Relaxed surfaces of FeRh4 (I4/m)

Miller indices refer to the conventional cell with roughly a = 6.0 Å, c = 3.8 Å. A slab's termination, or an adsorbate's site, needn't be the most stable one. Unless it was free, the lattice is the bulk crystal's, which may come from another functional.

A (121) slab (8 Fe and 32 Rh atoms), relaxed in RPBE:
40
Lattice="7.178 0 0 -3.1083 8.8439 0 0 0 20.9875" pbc="T T F"
Rh 5.659 0.308 7.222
Rh 1.034 1.178 7.24
Rh 3.576 2.031 7.215
Rh -1.034 2.985 7.225
Fe 1.522 3.838 7.235
Rh 4.104 4.73 7.222
Rh -0.52 5.6 7.24
Rh 2.022 6.453 7.215
Rh -2.588 7.407 7.225
Fe -0.032 8.26 7.235
Rh 2.567 0.86 9.395
Rh 5.131 1.769 9.402
Rh 0.489 2.644 9.386
Rh 3.052 3.557 9.378
Fe 5.616 4.411 9.378
Rh 1.012 5.282 9.395
Rh 3.577 6.191 9.402
Rh -1.066 7.066 9.386
Rh 1.498 7.979 9.378
Fe 4.062 8.833 9.378
Fe 4.089 0.598 11.61
Rh 6.653 1.452 11.609
Rh 2.039 2.365 11.601
Rh 4.575 3.24 11.585
Rh -0.039 4.149 11.592
Fe 2.535 5.02 11.61
Rh 5.099 5.874 11.609
Rh 0.485 6.787 11.601
Rh 3.021 7.662 11.585
Rh -1.593 8.571 11.592
Rh 1.493 3.831 13.748
Rh -0.061 8.253 13.748
Rh 5.601 0.279 13.766
Fe 1.005 1.171 13.752
Rh 3.561 2.024 13.763
Rh 6.129 2.978 13.773
Rh 4.047 4.701 13.766
Fe -0.549 5.593 13.752
Rh 2.007 6.446 13.763
Rh 4.575 7.4 13.773

A (121) slab with C added as an adsorbate (1 C, 8 Fe and 32 Rh atoms, net moment 0.1 μB), relaxed in RPBE with the first 20 atoms held:
41
Lattice="7.178 0 0 -3.1083 8.8439 0 0 0 20.9875" pbc="T T F"
Rh 5.659 0.308 5.972
Rh 1.034 1.178 5.99
Rh 3.576 2.031 5.965
Rh -1.034 2.985 5.975
Fe 1.522 3.838 5.985
Rh 4.104 4.73 5.972
Rh -0.52 5.6 5.99
Rh 2.022 6.453 5.965
Rh -2.588 7.407 5.975
Fe -0.032 8.26 5.985
Rh 2.567 0.86 8.145
Rh 0.489 2.644 8.136
Rh 3.052 3.557 8.128
Fe 5.616 4.411 8.128
Rh 1.012 5.282 8.145
Rh -1.066 7.066 8.136
Rh 1.498 7.979 8.128
Fe 4.062 8.833 8.128
Rh 5.131 1.769 8.152
Rh 3.577 6.191 8.152
Rh 2.039 2.36 10.345
Rh 4.577 3.229 10.346
Rh -0.038 4.149 10.34
Rh 3.016 7.664 10.338
Rh -1.59 8.57 10.338
Fe 4.088 0.594 10.355
Rh 6.649 1.46 10.367
Fe 2.544 5.018 10.356
Rh 5.099 5.876 10.359
Rh 0.485 6.797 10.359
Fe 0.972 1.191 12.486
Rh -1.03 3.018 12.513
Rh 1.499 3.834 12.492
Rh 4.059 4.721 12.527
Fe -0.544 5.568 12.505
Rh 2.012 6.404 12.499
Rh 4.552 7.379 12.539
Rh 5.673 0.27 12.6
Rh 3.532 2.092 12.605
Rh -0.113 8.195 12.578
C 4.069 0.564 13.581

A (121) slab with C added as an adsorbate (1 C, 8 Fe and 32 Rh atoms, net moment 0.3 μB), relaxed in RPBE with the first 20 atoms held:
41
Lattice="7.178 0 0 -3.1083 8.8439 0 0 0 20.9875" pbc="T T F"
Rh 5.659 0.308 5.972
Rh 1.034 1.178 5.99
Rh 3.576 2.031 5.965
Rh -1.034 2.985 5.975
Fe 1.522 3.838 5.985
Rh 4.104 4.73 5.972
Rh -0.52 5.6 5.99
Rh 2.022 6.453 5.965
Rh -2.588 7.407 5.975
Fe -0.032 8.26 5.985
Rh 2.567 0.86 8.145
Rh 0.489 2.644 8.136
Rh 3.052 3.557 8.128
Fe 5.616 4.411 8.128
Rh 1.012 5.282 8.145
Rh -1.066 7.066 8.136
Rh 1.498 7.979 8.128
Fe 4.062 8.833 8.128
Rh 5.131 1.769 8.152
Rh 3.577 6.191 8.152
Rh 2.046 2.37 10.341
Rh 4.588 3.242 10.331
Rh -0.033 4.154 10.346
Rh 3.023 7.659 10.307
Rh -1.595 8.564 10.344
Fe 4.096 0.593 10.366
Rh 6.656 1.444 10.358
Fe 2.539 5.015 10.355
Rh 5.091 5.875 10.361
Rh 0.491 6.796 10.365
Fe 1.035 1.202 12.488
Rh 3.547 2.028 12.517
Rh -1.045 2.988 12.529
Rh 1.494 3.808 12.506
Rh 4.053 4.659 12.504
Fe -0.57 5.566 12.505
Rh -0.084 8.279 12.507
Rh 5.6 0.369 12.607
Rh 1.932 6.391 12.596
Rh -2.554 7.362 12.579
C 3.011 7.635 13.533

A (121) slab with O added as an adsorbate (8 Fe, 1 O and 32 Rh atoms, net moment 1.2 μB), relaxed in RPBE with the first 20 atoms held:
41
Lattice="7.178 0 0 -3.1083 8.8439 0 0 0 20.9875" pbc="T T F"
Rh 5.659 0.308 5.972
Rh 1.034 1.178 5.99
Rh 3.576 2.031 5.965
Rh -1.034 2.985 5.975
Fe 1.522 3.838 5.985
Rh 4.104 4.73 5.972
Rh -0.52 5.6 5.99
Rh 2.022 6.453 5.965
Rh -2.588 7.407 5.975
Fe -0.032 8.26 5.985
Rh 2.567 0.86 8.145
Rh 0.489 2.644 8.136
Rh 3.052 3.557 8.128
Fe 5.616 4.411 8.128
Rh 1.012 5.282 8.145
Rh -1.066 7.066 8.136
Rh 1.498 7.979 8.128
Fe 4.062 8.833 8.128
Rh 5.131 1.769 8.152
Rh 3.577 6.191 8.152
Rh 4.586 3.25 10.337
Rh -0.039 4.15 10.337
Rh 0.491 6.792 10.341
Rh 3.024 7.662 10.332
Rh -1.587 8.567 10.334
Fe 4.109 0.602 10.357
Rh 6.655 1.453 10.357
Rh 2.046 2.361 10.351
Fe 2.538 5.022 10.352
Rh 5.086 5.898 10.367
Rh 3.572 2.034 12.504
Rh -1.053 3.038 12.515
Rh 1.509 3.808 12.484
Rh 4.042 4.733 12.507
Fe -0.554 5.621 12.493
Rh 1.966 6.401 12.502
Rh 0.012 8.271 12.465
Rh 5.589 0.314 12.603
Fe 1.056 1.186 12.586
Rh -2.555 7.356 12.576
O 0.093 0.094 13.749

A (121) slab with O added as an adsorbate (8 Fe, 1 O and 32 Rh atoms, net moment 0.5 μB), relaxed in RPBE with the first 20 atoms held:
41
Lattice="7.178 0 0 -3.1083 8.8439 0 0 0 20.9875" pbc="T T F"
Rh 5.659 0.308 5.972
Rh 1.034 1.178 5.99
Rh 3.576 2.031 5.965
Rh -1.034 2.985 5.975
Fe 1.522 3.838 5.985
Rh 4.104 4.73 5.972
Rh -0.52 5.6 5.99
Rh 2.022 6.453 5.965
Rh -2.588 7.407 5.975
Fe -0.032 8.26 5.985
Rh 2.567 0.86 8.145
Rh 0.489 2.644 8.136
Rh 3.052 3.557 8.128
Fe 5.616 4.411 8.128
Rh 1.012 5.282 8.145
Rh -1.066 7.066 8.136
Rh 1.498 7.979 8.128
Fe 4.062 8.833 8.128
Rh 5.131 1.769 8.152
Rh 3.577 6.191 8.152
Rh 4.579 3.248 10.326
Rh -0.042 4.142 10.308
Rh 3.021 7.667 10.33
Rh -1.586 8.571 10.336
Fe 4.092 0.602 10.355
Rh 6.654 1.474 10.356
Rh 2.035 2.389 10.361
Fe 2.525 5.017 10.37
Rh 5.107 5.878 10.366
Rh 0.484 6.784 10.354
Rh 5.6 0.304 12.512
Fe 1.015 1.125 12.479
Rh 3.57 2.03 12.512
Rh 3.987 4.705 12.484
Rh 2.036 6.492 12.502
Rh 4.576 7.396 12.52
Rh -0.056 8.26 12.491
Rh 6.101 2.937 12.591
Rh 1.516 3.804 12.595
Fe -0.578 5.674 12.566
O -0.1 4.277 13.715
